Relaxed surfaces of InKAl2Te4 (I422)

Miller indices refer to the conventional cell with roughly a = 8.7 Å, c = 6.8 Å. A slab's termination, or an adsorbate's site, needn't be the most stable one. Unless it was free, the lattice is the bulk crystal's, which may come from another functional.

A (110) slab (12 Al, 6 In, 6 K and 24 Te atoms), relaxed in r2SCAN with the first 24 atoms held:
48
Lattice="6.9172 0 0 0 12.1253 0 0 0 33.748" pbc="T T F"
Te 5.188 3.031 12.82
Te 1.729 9.094 12.82
K 0 0 13.843
In 3.459 0 13.843
In 0 6.063 13.843
K 3.459 6.063 13.843
Te 1.729 3.031 14.865
Te 5.188 9.094 14.865
Te 5.188 1.022 16.874
Al 0 3.031 16.874
Al 3.459 3.031 16.874
Te 5.188 5.04 16.874
Te 1.729 7.085 16.874
Al 0 9.094 16.874
Al 3.459 9.094 16.874
Te 1.729 11.103 16.874
Te 1.729 3.031 18.883
Te 5.188 9.094 18.883
In 0 0 19.905
K 3.459 0 19.905
K 0 6.063 19.905
In 3.459 6.063 19.905
Te 5.188 3.031 20.928
Te 1.729 9.094 20.928
K 0 6.063 8.09
In 0 0 8.321
Te 5.26 2.989 8.786
Te 1.657 9.136 8.786
Te 1.752 1.02 10.809
Al 0.018 3.032 10.841
Al 3.51 3.032 10.759
Te 1.762 5.009 10.837
Te 5.155 7.116 10.837
Al 3.407 9.093 10.759
Al 6.9 9.093 10.841
Te 5.165 11.105 10.809
Te 1.762 1.054 22.911
Al 0.018 3.03 22.907
Te 1.752 5.042 22.939
Te 5.165 7.083 22.939
Al 6.9 9.095 22.907
Te 5.155 11.072 22.911
Al 3.51 3.031 22.988
Al 3.407 9.095 22.988
Te 5.26 3.073 24.962
Te 1.657 9.052 24.962
In 0 6.063 25.427
K 0 0 25.658

A (110) slab (6 Al, 3 In, 3 K and 12 Te atoms), relaxed in r2SCAN with the first 11 atoms held:
24
Lattice="6.9172 0 0 3.4586 6.0627 0 0 0 32.7256" pbc="T T F"
Te 5.188 3.031 12.82
K 0 0 13.843
In 3.459 0 13.843
Te 1.729 3.031 14.865
Te 5.188 1.022 16.874
Al 3.459 3.031 16.874
Al 6.917 3.031 16.874
Te 5.188 5.04 16.874
Te 1.729 3.031 18.883
In 0 0 19.905
K 3.459 0 19.905
K 3.459 0 7.837
In 0 0 8.318
Te 5.188 3.031 8.689
Te 1.698 1.02 10.736
Te 8.678 5.043 10.736
Al 3.504 3.02 10.802
Al 6.872 3.042 10.802
Te 5.188 3.031 20.701
Te 1.68 1.031 22.757
Al 3.469 2.999 22.764
Al 6.907 3.064 22.764
Te 8.696 5.031 22.757
Te 5.188 3.031 24.716

A (100) slab (6 Al, 3 In, 3 K and 12 Te atoms), relaxed in r2SCAN:
24
Lattice="6.9172 0 0 0 8.5739 0 0 0 26.975" pbc="T T F"
Te 5.169 1.416 7.754
Te 1.748 7.158 7.754
K 0 4.287 8.984
Al 0 0 9.101
Al 3.459 0 9.149
In 3.459 4.287 9.681
Te 1.715 1.42 10.599
Te 5.202 7.154 10.599
Te 5.192 2.857 12.074
Te 1.725 5.717 12.074
In 0 0 13.487
K 3.459 0 13.487
Al 0 4.287 13.487
Al 3.459 4.287 13.487
Te 1.725 2.857 14.901
Te 5.192 5.717 14.901
Te 5.202 1.42 16.376
Te 1.715 7.154 16.376
In 3.459 4.287 17.294
Al 3.459 0 17.826
Al 0 0 17.874
K 0 4.287 17.991
Te 1.748 1.416 19.221
Te 5.169 7.158 19.221

A (310) slab (8 Al, 4 In, 4 K and 16 Te atoms), relaxed in r2SCAN with the first 10 atoms held:
32
Lattice="6.9172 0 0 3.4586 13.5565 0 0 0 27.2877" pbc="T T F"
Al 3.459 4.067 12.288
Al 6.917 4.067 12.288
Te 1.729 2.27 13.187
Te 5.188 11.302 13.203
K 3.459 8.134 13.644
In 6.917 8.134 13.644
Te 5.188 0.441 14.101
Te 5.188 4.965 14.085
Al 3.459 12.201 14.999
Al 6.917 12.201 14.999
Te 8.655 8.584 7.608
K 6.833 5.511 8.297
Te 5.2 11.331 8.398
In 3.365 5.966 8.681
Al 6.905 9.59 9.329
Al 3.448 9.652 9.364
Te 5.182 3.227 10.44
Te 5.143 7.828 10.373
K 6.889 13.551 10.844
Te 8.614 10.416 11.173
Te 1.744 5.888 11.355
In 3.451 13.356 11.526
Te 1.752 5.862 15.749
Te 8.621 10.383 15.766
In 3.597 3.375 16.389
K 7.052 2.596 16.479
Te 5.292 8.527 16.613
Te 5.186 13.054 16.757
Al 3.501 6.845 17.62
Al 6.988 6.794 17.661
Te 5.222 4.991 18.516
Te 8.713 7.587 19.39

A (321) slab (10 Al, 5 In, 5 K and 20 Te atoms), relaxed in r2SCAN with the first 16 atoms held:
40
Lattice="6.9798 0 0 -1.5891 16.198 0 0 0 26.0323" pbc="T T F"
Te 3.521 4.843 11.14
Al 0.919 5.313 11.33
K 0.125 13.412 11.33
Te 3.49 0.383 11.506
Te 3.615 13.03 12.278
In 0 0 12.454
Al -0.795 8.099 12.454
Te 3.583 8.569 12.644
Te 0.094 10.415 13.389
K 5.266 2.786 13.578
Al 4.471 10.885 13.578
Te 0.062 5.954 13.755
Te 1.776 2.403 14.526
In 3.552 5.572 14.703
Al 2.758 13.671 14.703
Te 0.156 14.14 14.892
Te 3.414 1.944 7.754
Te 1.769 13.718 8.122
In 5.303 4.371 8.267
Al 4.246 13.294 8.559
Te 5.316 15.583 8.898
Te 5.228 11.035 8.96
Al 2.714 16.015 9.045
K 3.707 7.764 9.07
Te 0.128 7.466 10.052
Al 2.641 2.502 10.189
In 2.336 10.878 10.205
Te 0.033 2.975 10.456
Te 3.642 15.974 15.538
Al 2.645 0.284 15.847
K 1.915 8.369 15.915
Te 3.547 11.507 16.018
In -0.363 10.914 16.557
Te 5.33 7.983 16.909
Al 0.981 2.961 16.992
Te 5.369 3.482 17.126
Al -0.477 5.767 17.099
Te 1.962 5.32 17.745
K 5.327 14.284 17.966
Te 1.941 0.895 18.283
